Crystal record: RbKH2I4 (I4)

RbKH2I4 was modelled from KHI2 (I4/mcm; itself a constructed crystal) by replacing 50% of the K by Rb in an ordered pattern, then rearranging the Rb and K atoms into a pattern of space group I4.

VASP relaxed the cell in HSE06, with PBE PAW potentials (H, K_sv, Rb_sv, I_GW), a 520 eV cutoff, Gaussian smearing of 0.02 eV, 25% exact exchange screened at 0.2 1/Å, and energies, forces and stresses corrected to twice the k-points along each axis by r2SCAN's change. A copy was also relaxed with r2SCAN (VASP).

Computing times, on virtual CPUs of a shared Intel Xeon server
Method | k-points | One run
HSE06 (VASP) | 2×2×2 | not given
r2SCAN (VASP) | 3×3×3 | not given
mBJ (VASP) | 3×3×3 | not given
TASK (GPAW) | 3×3×3 | 15 min on 6 CPUs
DD-RSH-CAM (VASP) | 2×2×2 | not given
One run is the wall time to compute the 24-atom cell from scratch, at fixed geometry with those k-points, plus any analysis of its bands, orbitals and charges, which differs between methods. One run of DD-RSH-CAM (VASP) leaves out the run for its permittivity. Semilocal runs correct the energies, forces and stresses of HSE06 (VASP) for a coarse k-mesh, and a single run's time leaves them out.

Spin-orbit coupling is left out of the properties listed below, though the crystal holds I. The formation energy's elemental references include the I2 molecule. The HSE06 k-mesh is coarse, which can put its gap about 0.05 eV off.

{"space_group": "I4 (No. 79)", "abc_angstrom": [8.15, 8.15, 27.339], "angles": [90, 90, 90], "sites": [["H", "4b", 0, 0.5, 0.002], ["H", "4b", 0, 0.5, 0.1624], ["H", "4b", 0, 0.5, 0.3355], ["Rb", "2a", 0, 0, 0.2488], ["Rb", "2a", 0, 0, 0.9184], ["K", "2a", 0, 0, 0.5827], ["K", "2a", 0, 0, 0.0823], ["Rb", "2a", 0, 0, 0.7495], ["K", "2a", 0, 0, 0.4184], ["I", "8c", 0.1679, 0.3371, 0.0021], ["I", "8c", 0.3347, 0.1654, 0.1625], ["I", "8c", 0.1627, 0.3321, 0.3355]]}

Property | Method and value
Band gap (eV) | HSE06 gives 4.69, r2SCAN gives 4.23
Formation energy (eV/atom) | HSE06 gives −0.875, r2SCAN gives −0.985
Volume per atom (Å³) | HSE06 gives 37.84, r2SCAN gives 36.55

In HSE06 the valence edge is mainly I p. The hybrid DD-RSH-CAM in the program VASP disagrees on the band gap, giving 5.90 eV.

At 0 K, the machine-learned potential MACE-MPA-0 finds no imaginary vibration at the zone centre.